Trigonal Nb2NiAl3 from first principles

This crystal was built from Ta2NiAl3 (R-3m; itself a constructed crystal) by replacing Ta by Nb.

Method
We optimised the atoms and lattice with plane-wave r2SCAN in our DFT code, keeping the symmetry. We then ran RPA@r2SCAN (VASP) on the result. For comparison we relaxed it with the hybrid HSE06 (our DFT code) and PBEsol (our DFT code).

Computing times, on virtual CPUs of a shared AMD EPYC server
Method | k-points | One run
r2SCAN (our DFT code) | 10×10×10 | 48 s on 1 CPU
PBEsol (our DFT code) | 10×10×10 | 29 s on 1 CPU
MS-B86bl (VASP) | 10×10×10 | not given
r2SCAN+rVV10 (our DFT code) | 10×10×10 | 26 s on 1 CPU
HSE06 (our DFT code) | 8×8×8 | 37 s on 4 CPUs
RPA@r2SCAN (VASP) | n/a | not given
One run is the wall time to compute the 6-atom cell from scratch, at fixed geometry with those k-points, plus any analysis of its bands, orbitals and charges, which differs between methods. The RPA's time for a cell covers about twenty starts of its program, on the primitive cell and several k-meshes, which count as one run.

The properties listed below are for a state with no moment on Ni. The RPA's numerical error is about 5 meV per atom in a crystal with a clear gap and 15 in one without, or at times three times that, so it doesn't resolve smaller differences. Its formation energies count from magnetic elements whose own energies can be 0.1 to 0.2 eV per atom off. HSE06 tends to make a metal's bands too wide and its moments too large, so a GGA is often nearer to measurement. The density of states is a broadened average over interpolated bands, and can be 20% or more from the value at the Fermi level itself.

Structure
Trigonal, R-3m (No. 166, hexagonal axes), with a = 5.113 Å, c = 11.779 Å
Al 9d (0, 1/2, 1/2)
Ni 3a (0, 0, 0)
Nb 6c (0, 0, 0.3784)

Properties
Property | Method and value
Formation energy (eV/atom) | r2SCAN gives −0.565, HSE06 gives −0.575, PBEsol gives −0.502, RPA@r2SCAN gives −0.503
Volume per atom (Å³) | r2SCAN gives 14.82, HSE06 gives 14.74, PBEsol gives 14.63
Bulk modulus (GPa) | HSE06 gives 171, PBEsol gives 168
Density of states at E_F (states/eV per atom) | r2SCAN gives 0.56, HSE06 gives 0.39, PBEsol gives 0.63
Shear modulus (GPa) | HSE06 gives 119, PBEsol gives 113
Debye temperature from elasticity (K) | HSE06 gives 594, PBEsol gives 577

It has no band gap in r2SCAN, and the states at the Fermi level are mainly Nb d and Ni d. It has none in HSE06 either.

Stability
At 0 K, r2SCAN finds no imaginary vibration at the zone centre.